Relaxed structures from a DFT study of interstitial H in HfZrO4 (P-1)

They can include metastable forms and reference structures, such as a clean host or a free molecule. Learned potentials proposed many of the starting structures, and made any amorphous part.

A periodic cell (HHf24O96Zr24, atomic moments summing to 0.8 μB), relaxed in r2SCAN:
145
Lattice="4.2063 -10.4216 -5.2528 -4.2767 -10.3946 5.2606 -6.9153 -0.0147 -10.4522" pbc="T T T"
Zr -3.613 -10.656 -14.179
O -2.448 -9.056 -12.982
O -4.309 -11.292 -12.258
O -4.31 -6.096 -12.258
Zr -0.929 -10.249 -11.951
Hf -3.162 -12.821 -11.554
Hf -3.14 -7.611 -11.559
O -4.884 -13.877 -11.272
O -4.853 -8.688 -11.271
O -6.737 -16.906 -10.562
O -6.716 -11.703 -10.564
O -1.584 -11.711 -10.577
O -6.699 -6.496 -10.563
O -6.682 -1.277 -10.565
O -2.048 -9.159 -10.355
O -3.886 -6.969 -9.657
O -3.918 -17.436 -9.599
O -3.907 -12.171 -9.65
Hf -5.709 -18.366 -9.401
Hf -5.637 -13.231 -9.363
Hf -5.612 -8.031 -9.367
Hf -0.481 -8.034 -9.401
Hf -5.587 -2.841 -9.376
Zr -2.733 -15.853 -8.937
Zr -7.886 -15.825 -8.919
Zr -7.849 -10.639 -8.93
Zr -2.721 -10.647 -8.931
Zr -7.824 -5.439 -8.921
Zr -2.695 -5.444 -8.948
O -4.475 -14.765 -8.675
O 0.674 -9.559 -8.707
O -4.449 -9.548 -8.658
O -4.427 -4.349 -8.664
O -6.295 -16.955 -7.955
O -1.13 -11.784 -7.968
O -1.108 -6.585 -7.981
O -6.199 -1.358 -7.953
O -6.269 -11.77 -7.947
O -6.241 -6.572 -7.946
O -6.774 -14.252 -7.716
O -1.639 -14.274 -7.736
O -6.765 -9.058 -7.723
O -1.619 -9.067 -7.74
O -6.728 -3.853 -7.714
O -3.448 -16.483 -7.018
O -8.572 -11.276 -7.007
O -3.43 -11.29 -7.018
O 1.697 -11.291 -7.047
O -8.538 -6.072 -6.979
O -3.415 -6.089 -7.024
Zr -0.038 -10.201 -6.764
Zr -5.186 -15.39 -6.738
Zr -5.17 -10.189 -6.735
Zr -5.145 -4.993 -6.738
Hf -2.279 -18.006 -6.328
Hf -7.409 -12.791 -6.293
Hf -2.267 -12.808 -6.314
Hf -7.384 -7.619 -6.295
Hf -2.245 -7.607 -6.323
O -4.02 -19.08 -6.099
O 1.157 -8.677 -6.061
O -9.122 -13.873 -6.012
O -3.983 -13.887 -6.035
O -3.96 -8.668 -6.035
O -9.133 -8.646 -6.032
O -3.955 -3.471 -6.034
O -0.69 -11.696 -5.35
O -0.675 -6.49 -5.354
O -5.847 -16.9 -5.338
O -0.71 -16.898 -5.349
O -5.79 -11.716 -5.338
O -5.828 -6.489 -5.326
O -6.319 -14.34 -5.101
O -1.173 -14.344 -5.119
O -6.279 -9.143 -5.118
O -1.155 -9.138 -5.12
O -6.278 -3.931 -5.1
O -1.139 -3.934 -5.121
O -3.036 -17.372 -4.426
O -3.011 -12.163 -4.418
O 2.12 -12.158 -4.436
O -8.183 -12.112 -4.415
O -2.993 -6.951 -4.416
O 2.134 -6.95 -4.446
O -2.991 -1.75 -4.422
Hf 0.393 -13.229 -4.152
Hf 0.409 -8.024 -4.153
Hf -4.735 -13.246 -4.127
Hf -4.716 -8.018 -4.138
Hf -4.702 -2.831 -4.126
H -9.096 -10.507 -4.048
Zr -1.839 -15.845 -3.713
Zr -6.773 -10.695 -3.657
Zr -1.825 -10.638 -3.705
Zr -1.8 -5.431 -3.709
O -8.768 -9.708 -3.574
O -3.573 -14.761 -3.428
O 1.568 -14.742 -3.441
O -3.57 -9.552 -3.438
O 1.588 -9.532 -3.445
O -3.534 -4.337 -3.427
O -0.253 -16.971 -2.731
O -0.218 -11.769 -2.735
O -5.349 -6.554 -2.716
O -0.215 -6.56 -2.736
O -5.231 -11.816 -2.645
O -0.774 -19.459 -2.508
O -5.884 -14.279 -2.475
O -0.745 -14.256 -2.504
O -5.876 -9.025 -2.499
O -0.717 -9.046 -2.503
O -0.712 -3.845 -2.502
O -2.561 -16.489 -1.791
O -7.639 -11.269 -1.775
O -2.506 -11.253 -1.772
O -2.517 -6.07 -1.784
Zr -4.291 -15.387 -1.502
Zr 0.843 -15.384 -1.534
Zr -4.279 -10.179 -1.507
Zr 0.856 -10.188 -1.525
Zr -4.253 -4.979 -1.506
Zr 0.869 -4.983 -1.522
Hf -1.407 -18.004 -1.092
Hf -6.498 -12.803 -1.054
Hf -1.377 -12.791 -1.086
Hf -1.357 -7.593 -1.08
Hf -1.339 -2.383 -1.086
O -3.096 -13.867 -0.796
O -3.07 -8.652 -0.792
O -3.061 -3.454 -0.8
O -4.938 -11.682 -0.067
O -0.32 -19.531 0.115
O -0.282 -14.336 0.113
O -5.407 -9.12 0.13
O -0.259 -9.128 0.112
O -0.253 -3.924 0.115
O -2.12 -12.152 0.823
O -2.103 -6.939 0.829
Hf -3.851 -13.206 1.106
Hf -3.83 -8.011 1.096
Zr -6.067 -10.623 1.538
O -2.689 -14.727 1.816
O -2.673 -9.533 1.796
O -4.481 -11.752 2.53
Zr -3.398 -10.168 3.709

A periodic cell (HHf12O48Zr12, charge +1), relaxed in r2SCAN:
73
Lattice="-6.0065 5.1987 -5.2178 -6.0416 -5.2094 -5.2139 -3.3502 0.0228 10.493" pbc="T T T"
O -8.54 -0.894 -7.043
Zr -10.282 0.182 -6.661
Hf -7.399 -2.408 -6.31
Hf -7.328 2.826 -6.265
O -9.062 1.727 -6.03
O -10.926 -1.292 -5.294
O -6.301 -3.928 -5.105
O -11.389 1.262 -5.085
O -6.249 1.283 -5.098
O -8.122 -1.741 -4.409
O -8.1 3.458 -4.392
Hf -9.838 -2.83 -4.101
Hf -9.833 2.397 -4.118
Zr -12.055 -0.231 -3.656
Zr -6.951 -0.2 -3.694
O -8.669 0.879 -3.408
O -10.468 -1.363 -2.688
O -5.358 -1.335 -2.733
O -5.283 3.876 -2.712
O -5.779 -3.849 -2.506
O -10.968 1.36 -2.459
O -5.827 1.375 -2.485
O -7.648 -0.872 -1.775
O -2.516 -0.892 -1.793
O -7.614 4.328 -1.771
O -12.774 -0.877 -1.747
Zr -14.509 0.221 -1.467
Zr -9.376 0.226 -1.488
Zr -4.247 0.217 -1.507
Hf -6.477 -2.386 -1.074
Hf -6.466 2.808 -1.056
O -8.179 -3.483 -0.779
O -8.185 1.745 -0.778
O -3.061 1.736 -0.795
O -10.008 -1.304 -0.08
O -4.904 -1.288 -0.107
O -5.372 1.274 0.138
O -10.5 1.254 0.157
O -12.362 -1.687 0.85
O -7.214 -1.749 0.828
O -7.207 3.459 0.841
Hf -8.92 -2.844 1.114
Hf -8.93 2.4 1.119
Zr -11.051 -0.302 1.538
Zr -6.038 -0.221 1.54
Zr -0.902 -0.219 1.536
O -7.774 -4.336 1.84
O -7.78 0.874 1.836
O -2.621 0.881 1.821
O -12.758 1.04 1.894
H -12.155 1.727 2.244
O -9.552 -1.367 2.535
O -4.452 -1.35 2.517
O -9.56 3.851 2.55
O -10.089 -3.845 2.772
O -10.104 1.369 2.772
O -4.938 1.356 2.755
O -6.757 -0.869 3.474
Zr -3.355 0.216 3.732
Zr -8.468 0.254 3.752
Hf -5.595 -2.39 4.174
Hf -5.561 2.819 4.161
O -7.324 -3.457 4.478
O -7.283 1.759 4.469
O -9.162 -1.255 5.149
O -4.028 -1.287 5.146
O -9.118 3.954 5.18
O -4.471 1.281 5.366
O -6.354 -1.739 6.089
Hf -8.157 -2.711 6.3
Hf -8.031 2.413 6.37
Zr -5.141 -0.209 6.786
O -6.862 0.905 7.072

A periodic cell (HHf24O96Zr24, charge -1), relaxed in r2SCAN:
145
Lattice="4.2063 -10.4216 -5.2528 -4.2767 -10.3946 5.2606 -6.9153 -0.0147 -10.4522" pbc="T T T"
Zr -3.611 -10.647 -14.165
O -2.501 -9.071 -12.973
O -4.325 -11.305 -12.251
O -4.291 -6.094 -12.253
Zr -0.917 -10.2 -11.997
Hf -3.133 -7.614 -11.557
Hf -3.152 -12.811 -11.55
O -4.834 -8.688 -11.267
O -4.826 -13.93 -11.244
O -6.73 -16.907 -10.567
O -1.563 -11.701 -10.593
O -6.692 -6.469 -10.557
O -6.684 -1.287 -10.569
O -6.487 -11.784 -10.518
O -2.029 -9.141 -10.354
O -3.914 -17.375 -9.655
O -3.857 -6.94 -9.659
O -3.843 -12.205 -9.626
Hf -5.645 -18.438 -9.368
Hf -0.461 -8.028 -9.385
Hf -5.59 -2.821 -9.371
Hf -5.605 -13.244 -9.339
Hf -5.568 -8.012 -9.349
Zr -7.832 -10.636 -9.029
Zr -2.698 -10.648 -8.953
Zr -2.718 -15.855 -8.946
Zr -7.856 -15.842 -8.928
Zr -7.827 -5.431 -8.921
Zr -2.671 -5.428 -8.945
O -4.419 -9.544 -8.665
O 0.706 -9.543 -8.677
O -4.408 -4.328 -8.663
O -4.436 -14.779 -8.644
O -6.27 -16.98 -7.95
O -1.109 -11.776 -7.972
O -1.095 -6.568 -7.97
O -6.22 -1.359 -7.956
O -6.245 -11.775 -7.937
O -6.231 -6.554 -7.948
O -6.754 -14.27 -7.702
O -1.617 -14.274 -7.739
O -1.598 -9.059 -7.736
O -6.727 -9.048 -7.718
O -6.716 -3.85 -7.716
O -3.434 -16.508 -7.019
O -8.559 -11.278 -7.022
O -3.425 -11.291 -7.047
O 1.706 -11.296 -7.044
O -8.552 -6.089 -7.015
O -3.404 -6.086 -7.029
Zr -5.168 -10.196 -6.755
Zr -0.021 -10.192 -6.758
Zr -5.168 -15.404 -6.735
Zr -5.136 -4.984 -6.744
Hf -2.269 -18.009 -6.313
Hf -7.397 -12.781 -6.319
Hf -2.261 -12.802 -6.342
Hf -7.379 -7.595 -6.311
Hf -2.235 -7.598 -6.321
O -3.987 -19.082 -6.022
O -9.117 -13.867 -6.015
O -3.974 -13.891 -6.036
O -9.098 -8.668 -6.022
O -3.958 -8.675 -6.039
O 1.177 -8.684 -6.045
O -3.934 -3.469 -6.033
O -5.822 -16.893 -5.326
O -0.701 -16.894 -5.348
O -5.827 -11.688 -5.338
O -0.691 -11.698 -5.348
O -5.802 -6.491 -5.338
O -0.665 -6.49 -5.347
O -6.289 -14.326 -5.088
O -1.169 -14.332 -5.112
O -6.284 -9.13 -5.106
O -1.149 -9.135 -5.123
O -6.245 -3.937 -5.103
O -1.143 -3.937 -5.116
O -3.042 -12.118 -4.511
O -3.019 -17.344 -4.41
O -8.155 -12.137 -4.413
O 2.11 -12.146 -4.431
O 2.147 -6.967 -4.435
O -2.995 -6.939 -4.428
O -2.972 -1.739 -4.423
Hf -4.723 -13.215 -4.133
Hf 0.389 -13.218 -4.127
Hf -4.715 -8.018 -4.142
Hf 0.42 -8.033 -4.14
Hf -4.691 -2.82 -4.136
Zr -1.822 -15.821 -3.693
Zr -6.961 -10.628 -3.705
Zr -1.843 -10.649 -3.729
Zr -1.793 -5.436 -3.708
O -3.548 -14.714 -3.411
O 1.571 -14.728 -3.438
O -8.683 -9.526 -3.405
O -3.541 -9.509 -3.429
O 1.572 -9.541 -3.419
O -3.518 -4.326 -3.422
O -0.247 -16.967 -2.734
O -5.414 -11.762 -2.736
O -0.262 -11.722 -2.713
O -5.337 -6.564 -2.717
O -0.213 -6.573 -2.725
O -0.745 -19.46 -2.499
O -5.856 -14.252 -2.467
O -0.723 -14.212 -2.484
O -5.857 -9.053 -2.485
O -0.748 -9.052 -2.494
O -0.705 -3.852 -2.491
O -2.76 -11.483 -1.988
O -2.546 -16.486 -1.781
O -7.678 -11.276 -1.768
O -2.518 -6.079 -1.788
Zr -4.264 -15.37 -1.487
Zr 0.835 -15.364 -1.511
Zr -4.277 -10.191 -1.532
Zr 0.814 -10.199 -1.481
Zr -4.243 -4.975 -1.501
Zr 0.89 -4.985 -1.515
Hf -1.378 -18.003 -1.078
Hf -6.499 -12.785 -1.065
Hf -1.343 -7.59 -1.078
Hf -1.333 -2.385 -1.076
Hf -1.39 -12.663 -1.013
O -3.078 -13.878 -0.754
O -3.065 -8.687 -0.807
O -3.056 -3.458 -0.782
H -1.366 -10.711 -0.549
O -4.925 -11.684 -0.093
O -0.295 -19.537 0.122
O -0.257 -14.341 0.134
O -5.395 -9.12 0.137
O -0.179 -9.03 0.146
O -0.247 -3.909 0.124
O -2.106 -6.937 0.813
O -2.064 -12.276 0.931
Hf -3.84 -13.244 1.124
Hf -3.822 -8.016 1.1
Zr -6.047 -10.621 1.546
O -2.699 -14.784 1.816
O -2.66 -9.543 1.775
O -4.475 -11.759 2.524
Zr -3.356 -10.184 3.72

A periodic cell (HHf12O48Zr12, charge -1), relaxed in r2SCAN:
73
Lattice="-6.0065 5.1987 -5.2178 -6.0416 -5.2094 -5.2139 -3.3502 0.0228 10.493" pbc="T T T"
O -8.48 -0.784 -6.905
Zr -10.269 0.233 -6.721
Hf -7.358 2.79 -6.327
O -9.089 1.754 -6.007
O -10.928 -1.294 -5.333
O -6.255 -3.946 -5.089
O -11.393 1.277 -5.086
O -6.259 1.263 -5.102
O -8.108 -1.765 -4.428
O -8.109 3.457 -4.408
Hf -9.82 -2.82 -4.131
Hf -9.816 2.379 -4.112
Zr -6.927 -0.259 -3.711
Zr -12.072 -0.237 -3.71
O -8.65 0.866 -3.408
O -10.46 -1.358 -2.716
O -5.335 -1.364 -2.714
O -5.32 3.841 -2.728
O -5.861 -3.851 -2.472
O -10.955 1.343 -2.458
O -5.828 1.338 -2.485
O -12.799 -0.951 -1.874
O -7.665 -0.912 -1.798
O -2.524 -0.894 -1.806
O -7.633 4.311 -1.794
Zr -9.384 0.207 -1.484
Zr -4.247 0.219 -1.517
Zr -14.457 0.193 -1.442
Hf -6.462 2.806 -1.082
Hf -6.497 -2.392 -1.046
O -8.163 1.701 -0.781
O -3.037 1.739 -0.829
O -8.206 -3.484 -0.748
O -10.053 -1.322 -0.072
O -4.913 -1.28 -0.098
O -5.353 1.276 0.129
O -10.479 1.232 0.166
O -12.581 -1.52 0.648
O -7.245 -1.72 0.826
O -7.23 3.476 0.779
Hf -8.936 2.349 1.125
Hf -9.006 -2.807 1.171
Zr -0.903 -0.229 1.508
Zr -11.173 -0.363 1.628
Zr -6.029 -0.232 1.551
O -7.747 -4.298 1.841
O -2.622 0.878 1.807
O -12.883 0.889 1.893
O -7.703 0.924 1.861
H -11.115 -2.271 2.054
O -4.427 -1.364 2.512
O -9.568 3.816 2.521
O -9.324 -1.288 2.605
O -9.989 -3.953 2.827
O -10.05 1.341 2.782
O -4.913 1.361 2.752
O -6.691 -0.864 3.487
Zr -3.349 0.224 3.736
Zr -8.464 0.219 3.777
Hf -10.706 -2.391 4.094
Hf -5.565 -2.399 4.183
Hf -5.577 2.826 4.151
O -7.27 -3.49 4.487
O -7.251 1.723 4.481
O -4.005 -1.29 5.135
O -9.179 3.918 5.131
O -9.135 -1.284 5.177
O -4.497 1.267 5.378
O -6.329 -1.735 6.078
Hf -8.043 2.409 6.328
Hf -8.053 -2.823 6.373
Zr -5.131 -0.227 6.782
O -6.846 0.929 7.069

A periodic cell (HHf12O48Zr12, charge +1), relaxed in HSE06:
73
Lattice="-6.0065 5.1987 -5.2178 -6.0416 -5.2094 -5.2139 -3.3502 0.0228 10.493" pbc="T T T"
O -8.523 -0.863 -7.028
Zr -10.236 0.223 -6.738
Hf -7.345 -2.377 -6.308
Hf -7.318 2.815 -6.318
O -9.062 1.743 -6.022
O -10.901 -1.245 -5.322
O -6.256 -3.929 -5.126
O -11.392 1.301 -5.091
O -6.236 1.275 -5.109
O -8.069 -1.717 -4.402
O -8.068 3.482 -4.42
Hf -9.79 -2.783 -4.126
Hf -9.782 2.403 -4.13
Zr -12.028 -0.222 -3.687
Zr -6.89 -0.191 -3.696
O -8.621 0.879 -3.4
O -10.459 -1.328 -2.703
O -5.332 -1.345 -2.736
O -5.305 3.866 -2.735
O -5.815 -3.849 -2.506
O -10.939 1.378 -2.486
O -5.795 1.355 -2.487
O -2.515 -0.878 -1.814
O -12.774 -0.847 -1.788
O -7.599 4.358 -1.794
O -7.617 -0.849 -1.732
Zr -14.485 0.247 -1.484
Zr -9.348 0.245 -1.498
Zr -4.216 0.238 -1.517
Hf -6.439 -2.402 -1.142
Hf -6.431 2.833 -1.081
O -8.2 -3.433 -0.771
O -8.169 1.767 -0.799
O -3.026 1.75 -0.807
O -10.006 -1.263 -0.081
O -4.94 -1.238 -0.102
O -10.475 1.282 0.139
O -5.33 1.313 0.129
O -12.321 -1.716 0.835
O -7.175 3.484 0.829
O -7.13 -1.876 0.965
Hf -9.084 -2.841 1.114
Hf -8.903 2.404 1.108
H -6.769 -2.672 1.407
Zr -0.874 -0.209 1.502
Zr -11.152 -0.185 1.56
Zr -5.933 -0.11 1.577
O -7.728 -4.251 1.826
O -7.727 0.831 1.779
O -12.864 0.896 1.848
O -2.593 0.894 1.811
O -9.579 -1.344 2.523
O -4.414 -1.319 2.509
O -9.552 3.879 2.526
O -10.077 -3.847 2.748
O -4.902 1.367 2.734
O -10.016 1.363 2.758
O -6.714 -0.833 3.449
Zr -8.451 0.23 3.733
Zr -3.298 0.235 3.719
Hf -5.567 2.853 4.148
Hf -5.547 -2.36 4.17
O -7.286 -3.445 4.442
O -7.286 1.769 4.422
O -3.981 -1.251 5.135
O -9.118 -1.237 5.14
O -9.103 3.966 5.14
O -4.501 1.271 5.346
O -6.308 -1.721 6.058
Hf -8.035 -2.792 6.331
Hf -8.016 2.419 6.344
Zr -5.145 -0.224 6.777
O -6.848 0.896 7.064

A periodic cell (HHf12O48Zr12, net moment 1 μB), relaxed in HSE06:
73
Lattice="-6.0065 5.1987 -5.2178 -6.0416 -5.2094 -5.2139 -3.3502 0.0228 10.493" pbc="T T T"
O -8.506 -0.851 -7
Zr -10.271 0.184 -6.671
Hf -7.37 -2.397 -6.296
Hf -7.343 2.822 -6.311
O -9.095 1.742 -6.08
O -10.925 -1.265 -5.306
O -6.293 -3.931 -5.09
O -11.385 1.264 -5.077
O -6.274 1.27 -5.106
O -8.112 -1.729 -4.391
O -8.092 3.468 -4.407
Hf -9.838 -2.811 -4.096
Hf -9.828 2.404 -4.122
Zr -12.069 -0.209 -3.655
Zr -6.944 -0.198 -3.676
O -8.66 0.884 -3.41
O -10.492 -1.331 -2.694
O -5.359 -1.322 -2.703
O -5.311 3.877 -2.717
O -5.778 -3.836 -2.48
O -10.963 1.363 -2.468
O -5.817 1.362 -2.478
O -7.657 -0.86 -1.776
O -2.516 -0.852 -1.787
O -12.794 -0.844 -1.758
O -7.627 4.34 -1.783
Zr -14.521 0.246 -1.483
Zr -9.381 0.235 -1.487
Zr -4.24 0.229 -1.5
Hf -6.483 -2.375 -1.055
Hf -6.464 2.816 -1.062
O -8.192 -3.477 -0.771
O -8.174 1.747 -0.784
O -3.067 1.754 -0.798
O -9.989 -1.275 -0.096
O -4.902 -1.262 -0.096
O -10.471 1.274 0.128
O -5.366 1.279 0.148
O -12.402 -1.684 0.836
O -7.206 -1.727 0.845
O -7.194 3.478 0.837
Hf -8.96 -2.804 1.134
Hf -8.931 2.41 1.113
H -13.288 -0.078 1.233
Zr -0.916 -0.216 1.534
Zr -10.976 -0.277 1.617
Zr -6.035 -0.211 1.568
O -12.971 0.709 1.697
O -7.784 -4.326 1.837
O -7.763 0.876 1.835
O -2.614 0.887 1.825
O -4.437 -1.339 2.518
O -9.569 3.885 2.54
O -9.403 -1.388 2.655
O -10.103 -3.862 2.776
O -10.063 1.407 2.76
O -4.915 1.369 2.762
O -6.706 -0.817 3.498
Zr -8.489 0.243 3.736
Zr -3.355 0.237 3.736
Hf -5.589 -2.388 4.182
Hf -5.581 2.846 4.186
O -7.347 -3.42 4.45
O -7.288 1.76 4.464
O -4.024 -1.25 5.147
O -9.147 -1.246 5.211
O -9.13 3.975 5.162
O -4.484 1.287 5.374
O -6.312 -1.789 6.135
Hf -8.115 -2.714 6.338
Hf -8.028 2.397 6.346
Zr -5.148 -0.2 6.789
O -6.873 0.874 7.07

A periodic cell (HHf12O48Zr12, charge -1), relaxed in HSE06:
73
Lattice="-6.0065 5.1987 -5.2178 -6.0416 -5.2094 -5.2139 -3.3502 0.0228 10.493" pbc="T T T"
O -8.56 -0.921 -7.051
Zr -10.257 0.197 -6.743
Hf -7.391 -2.429 -6.327
Hf -7.352 2.801 -6.343
O -9.117 1.735 -6.048
O -10.912 -1.284 -5.328
O -6.483 1.341 -5.166
O -6.251 -3.984 -5.092
O -11.388 1.257 -5.082
O -8.111 -1.715 -4.415
O -8.132 3.514 -4.446
Hf -9.799 -2.829 -4.087
Hf -9.803 2.375 -4.129
Zr -12.042 -0.224 -3.684
Zr -6.83 -0.214 -3.747
Zr -6.879 4.934 -3.708
O -8.6 0.893 -3.399
O -5.305 -1.374 -2.73
O -10.459 -1.342 -2.703
O -5.333 3.8 -2.743
O -5.819 -3.88 -2.482
O -10.92 1.346 -2.469
O -5.778 1.297 -2.493
O -12.752 -0.851 -1.783
O -7.62 -0.888 -1.82
O -2.537 -0.893 -1.837
O -7.63 4.294 -1.792
Zr -14.48 0.209 -1.454
Zr -9.327 0.221 -1.519
Zr -4.21 0.221 -1.498
Hf -6.455 -2.387 -1.079
Hf -6.427 2.804 -1.076
O -8.176 -3.481 -0.766
O -8.144 1.705 -0.762
O -3.017 1.667 -0.699
O -10.003 -1.264 -0.095
O -4.907 -1.268 -0.103
O -10.476 1.27 0.144
O -5.353 1.273 0.145
O -12.348 -1.714 0.807
O -7.209 -1.724 0.827
O -7.185 3.472 0.822
Hf -8.924 -2.815 1.129
Hf -8.905 2.364 1.132
Zr -11.148 -0.233 1.548
Zr -6.034 -0.211 1.557
O -7.738 -4.322 1.838
O -12.867 0.877 1.85
O -7.729 0.874 1.868
O -2.576 0.887 1.862
O -9.591 -1.347 2.521
O -4.452 -1.344 2.516
O -9.555 3.864 2.522
O -10.008 -3.865 2.792
O -10.048 1.342 2.753
O -4.902 1.348 2.765
O -6.753 -0.87 3.474
Zr -3.322 0.221 3.731
Zr -8.471 0.217 3.85
Hf -5.556 -2.379 4.173
Hf -5.543 2.847 4.16
O -7.314 1.833 4.37
O -7.278 -3.475 4.466
O -9.209 -1.371 5.1
O -3.99 -1.269 5.13
O -9.127 3.929 5.132
O -4.453 1.283 5.371
H -8.09 0.293 5.894
O -6.323 -1.697 6.065
Hf -8.012 2.26 6.294
Hf -8.043 -2.82 6.351
Zr -5.121 -0.197 6.796
O -6.621 1.096 7.263

A periodic cell (HHf12O48Zr12, net moment 1 μB), relaxed in HSE06:
73
Lattice="-6.0065 5.1987 -5.2178 -6.0416 -5.2094 -5.2139 -3.3502 0.0228 10.493" pbc="T T T"
O -8.526 -0.865 -7.027
Zr -10.237 0.228 -6.74
Hf -7.347 -2.378 -6.31
Hf -7.326 2.812 -6.31
O -9.061 1.731 -6.019
O -10.9 -1.238 -5.324
O -6.255 -3.931 -5.125
O -11.405 1.302 -5.097
O -6.231 1.274 -5.115
O -8.071 -1.714 -4.406
O -8.069 3.48 -4.419
Hf -9.802 -2.784 -4.13
Hf -9.812 2.417 -4.121
Zr -12.037 -0.212 -3.692
Zr -6.896 -0.189 -3.703
O -8.627 0.887 -3.402
O -10.457 -1.293 -2.715
O -5.344 -1.34 -2.749
O -5.295 3.86 -2.735
O -5.811 -3.842 -2.51
O -10.958 1.368 -2.488
O -5.806 1.356 -2.499
O -2.514 -0.882 -1.81
O -12.776 -0.846 -1.786
O -7.571 4.381 -1.779
O -7.625 -0.847 -1.743
Zr -14.486 0.244 -1.483
Zr -9.349 0.248 -1.508
Zr -4.228 0.239 -1.509
Hf -6.454 -2.401 -1.141
Hf -6.432 2.83 -1.079
O -8.204 -3.437 -0.78
O -3.011 1.748 -0.81
O -8.171 1.771 -0.796
O -10.011 -1.264 -0.091
O -4.907 -1.261 -0.133
O -10.475 1.278 0.137
O -5.31 1.319 0.096
O -12.321 -1.713 0.842
O -7.165 3.475 0.836
O -7.177 -1.87 0.927
Hf -9.084 -2.853 1.098
Hf -8.891 2.39 1.121
H -6.767 -2.603 1.409
Zr -0.883 -0.216 1.515
Zr -11.148 -0.187 1.562
Zr -5.893 -0.156 1.597
O -7.75 -4.268 1.824
O -7.756 0.846 1.809
O -12.868 0.895 1.843
O -2.598 0.888 1.794
O -9.587 -1.355 2.519
O -9.549 3.869 2.543
O -4.277 -1.359 2.585
O -4.883 1.443 2.734
O -10.08 -3.854 2.752
O -10.048 1.359 2.764
O -6.696 -0.843 3.465
Zr -8.434 0.236 3.71
Zr -3.336 0.229 3.697
Hf -5.562 2.861 4.139
Hf -5.529 -2.362 4.172
O -7.286 -3.446 4.44
O -7.276 1.768 4.434
O -9.118 -1.239 5.133
O -9.103 3.964 5.146
O -3.988 -1.245 5.168
O -4.516 1.268 5.349
O -6.31 -1.728 6.064
Hf -8.038 -2.788 6.327
Hf -8.009 2.415 6.344
Zr -5.144 -0.232 6.786
O -6.849 0.894 7.067

A periodic cell (HHf12O48Zr12, charge +1), relaxed in DD-RSH-CAM:
73
Lattice="-6.0065 5.1987 -5.2178 -6.0416 -5.2094 -5.2139 -3.3502 0.0228 10.493" pbc="T T T"
O -8.54 -0.887 -7.052
Zr -10.227 0.222 -6.739
Hf -7.351 -2.379 -6.312
Hf -7.323 2.815 -6.321
O -9.045 1.715 -5.997
O -10.916 -1.244 -5.329
O -6.243 -3.928 -5.119
O -11.378 1.304 -5.085
O -6.223 1.274 -5.098
O -8.082 -1.692 -4.428
O -8.083 3.504 -4.445
Hf -9.783 -2.783 -4.124
Hf -9.778 2.397 -4.126
Zr -12.04 -0.21 -3.685
Zr -6.893 -0.196 -3.69
O -8.601 0.899 -3.375
O -10.478 -1.324 -2.714
O -5.347 -1.346 -2.746
O -5.322 3.868 -2.744
O -5.799 -3.855 -2.496
O -10.917 1.373 -2.475
O -5.779 1.352 -2.478
O -12.792 -0.872 -1.813
O -7.633 -0.875 -1.751
O -2.533 -0.903 -1.838
O -7.617 4.333 -1.819
Zr -14.478 0.245 -1.489
Zr -9.34 0.242 -1.497
Zr -4.212 0.236 -1.517
Hf -6.44 -2.405 -1.143
Hf -6.439 2.833 -1.083
O -8.155 1.743 -0.774
O -3.012 1.726 -0.784
O -8.189 -3.456 -0.748
O -10.018 -1.27 -0.091
O -4.951 -1.238 -0.108
O -10.461 1.283 0.148
O -5.314 1.32 0.137
O -12.336 -1.691 0.811
O -7.189 3.513 0.803
O -7.136 -1.86 0.949
Hf -9.083 -2.84 1.117
Hf -8.895 2.404 1.11
H -6.781 -2.625 1.408
Zr -0.881 -0.211 1.502
Zr -11.154 -0.189 1.559
Zr -5.935 -0.1 1.578
O -7.716 -4.223 1.85
O -7.709 0.86 1.805
O -2.574 0.918 1.836
O -12.845 0.919 1.872
O -9.595 -1.341 2.517
O -4.427 -1.312 2.497
O -9.57 3.88 2.515
O -4.888 1.363 2.742
O -10.062 -3.852 2.755
O -10.002 1.359 2.767
O -6.724 -0.856 3.424
Zr -8.442 0.231 3.728
Zr -3.292 0.234 3.718
Hf -5.575 2.853 4.147
Hf -5.553 -2.365 4.165
O -7.274 1.745 4.447
O -7.273 -3.471 4.468
O -3.995 -1.256 5.124
O -9.129 -1.239 5.128
O -9.117 3.963 5.13
O -4.491 1.27 5.355
O -6.322 -1.7 6.031
Hf -8.03 -2.792 6.334
Hf -8.009 2.42 6.347
Zr -5.153 -0.227 6.779
O -6.832 0.917 7.088
